Relaxed structures: In(101) on ZrC(001) (rock salt structure)

The metal film is strained to fit the substrate, and the learned potential PET-MAD placed it. DFT then relaxed the substrate's upper half and the film's two nearest planes, with the rest of the film rigid.

The strained film alone (48 In atoms), relaxed in r2SCAN+rVV10:
48
Lattice="-6.651 6.651 0 -9.9766 -6.651 0 0 0 29.3548" pbc="T T F"
In -5.328 1.101 14.226
In -2.541 1.783 15.345
In -7.605 2.796 15.404
In -4.792 4.036 15.362
In -3.946 -1.319 15.53
In -7.414 -0.984 15.508
In -10.094 -2.891 15.635
In -7.489 5.868 15.646
In -8.335 -5.486 15.651
In -12.434 -0.751 15.687
In -9.92 0.956 15.732
In -5.74 -3.78 15.798
In -5.166 1.267 17.499
In -11.961 -4.448 18.342
In -8.696 -3.431 18.314
In -5.983 -1.835 18.317
In -10.921 -1.243 18.347
In -8.15 0.355 18.322
In -14.154 -2.302 18.356
In -2.875 -0.891 18.375
In -16.284 0.046 18.371
In -13.18 0.931 18.358
In -10.432 2.547 18.352
In -7.273 3.51 18.354
In -10.087 -4.734 20.947
In -7.039 -3.626 20.947
In -12.304 -2.517 20.947
In -3.99 -2.517 20.947
In -9.256 -1.409 20.947
In -14.521 -0.3 20.947
In -6.208 -0.3 20.947
In -11.473 0.808 20.947
In -3.159 0.808 20.947
In -8.425 1.917 20.947
In -5.376 3.025 20.947
In -7.593 5.242 20.947
In -8.207 -4.96 23.646
In -10.424 -2.743 23.646
In -7.375 -1.635 23.646
In -12.641 -0.526 23.646
In -4.327 -0.526 23.646
In -9.592 0.583 23.646
In -1.278 0.583 23.646
In -6.544 1.691 23.646
In -11.809 2.799 23.646
In -3.495 2.8 23.646
In -8.761 3.908 23.646
In -5.712 5.016 23.646

The substrate's slab alone (40 C and 40 Zr atoms), relaxed in r2SCAN+rVV10:
80
Lattice="-6.651 6.651 0 -9.9766 -6.651 0 0 0 29.3548" pbc="T T F"
C -9.976 -3.326 5.5
C -6.651 -3.326 5.5
C -13.302 -0.001 5.5
C -9.976 -0.001 5.5
C -6.651 -0.001 5.5
C -3.325 -0.001 5.5
C -9.976 3.325 5.5
C -6.651 3.325 5.5
C -3.325 3.325 5.5
C -6.651 6.65 5.5
Zr -8.314 -4.988 5.564
Zr -11.639 -1.663 5.564
Zr -8.314 -1.663 5.564
Zr -4.988 -1.663 5.564
Zr -11.639 1.663 5.564
Zr -8.314 1.663 5.564
Zr -4.988 1.663 5.564
Zr -1.663 1.663 5.564
Zr -8.314 4.988 5.564
Zr -4.988 4.988 5.564
C -8.314 -4.988 7.834
Zr -9.977 -3.325 7.834
Zr -6.651 -3.325 7.834
C -11.639 -1.663 7.834
C -8.314 -1.663 7.834
C -4.988 -1.663 7.834
Zr -13.302 0 7.834
Zr -9.977 0 7.834
Zr -6.651 0 7.834
Zr -3.325 0 7.834
Zr 0 0 7.834
C -11.639 1.663 7.834
C -8.314 1.663 7.834
C -4.988 1.663 7.834
C -1.663 1.663 7.834
Zr -9.977 3.326 7.834
Zr -6.651 3.326 7.834
Zr -3.325 3.326 7.834
C -8.314 4.988 7.834
C -4.988 4.988 7.834
Zr -8.314 -4.988 10.166
C -9.976 -3.325 10.193
C -6.651 -3.325 10.193
Zr -11.639 -1.663 10.166
Zr -8.314 -1.663 10.166
Zr -4.988 -1.663 10.166
C -13.302 0 10.193
C -9.976 0 10.193
C -6.651 0 10.193
C -3.325 0 10.193
C 0 0 10.193
Zr -11.639 1.663 10.166
Zr -8.314 1.663 10.166
Zr -4.988 1.663 10.166
Zr -1.663 1.663 10.166
C -9.976 3.326 10.193
C -6.651 3.326 10.193
C -3.325 3.326 10.193
Zr -8.314 4.988 10.166
Zr -4.988 4.988 10.166
Zr -9.976 -3.325 12.448
Zr -6.651 -3.325 12.448
Zr -13.302 0 12.448
Zr -9.976 0 12.448
Zr -6.651 0 12.448
Zr -3.325 0 12.448
Zr 0 0 12.448
Zr -9.976 3.326 12.448
Zr -6.651 3.326 12.448
Zr -3.325 3.326 12.448
C -8.314 -4.988 12.507
C -11.64 -1.662 12.507
C -8.314 -1.662 12.507
C -4.989 -1.662 12.507
C -11.64 1.663 12.507
C -8.314 1.663 12.507
C -4.989 1.663 12.507
C -1.663 1.663 12.507
C -8.314 4.989 12.507
C -4.989 4.989 12.507

The strained film alone (48 In atoms), relaxed in r2SCAN+rVV10:
48
Lattice="-6.651 6.651 0 -9.9766 -6.651 0 0 0 29.3548" pbc="T T F"
In -9.931 -3.281 14.909
In -6.883 -2.172 14.909
In -12.148 -1.064 14.909
In -3.834 -1.064 14.909
In -9.1 0.045 14.909
In -0.786 0.045 14.909
In -14.365 1.153 14.909
In -6.051 1.153 14.909
In -11.317 2.262 14.909
In -3.003 2.262 14.909
In -8.268 3.37 14.909
In -5.22 4.479 14.909
In -11.226 -4.493 17.588
In -8.177 -3.384 17.588
In -13.443 -2.276 17.588
In -5.129 -2.276 17.588
In -10.394 -1.167 17.588
In -2.081 -1.167 17.588
In -15.66 -0.059 17.588
In -7.346 -0.059 17.588
In -12.611 1.05 17.588
In -4.297 1.05 17.588
In -9.563 2.158 17.588
In -6.515 3.267 17.588
In -9.286 -4.878 20.154
In -6.238 -3.77 20.154
In -11.503 -2.661 20.154
In -8.455 -1.553 20.154
In -13.72 -0.444 20.154
In -5.406 -0.444 20.154
In -10.672 0.664 20.154
In -2.358 0.664 20.154
In -7.624 1.773 20.154
In -4.575 2.881 20.154
In -9.841 3.99 20.154
In -6.792 5.098 20.154
In -9.623 -2.887 22.853
In -6.574 -1.779 22.853
In -11.84 -0.67 22.853
In -3.526 -0.67 22.853
In -8.791 0.438 22.853
In -0.477 0.438 22.853
In -14.057 1.547 22.853
In -5.743 1.547 22.853
In -11.008 2.655 22.853
In -2.694 2.655 22.853
In -7.96 3.764 22.853
In -4.911 4.872 22.853
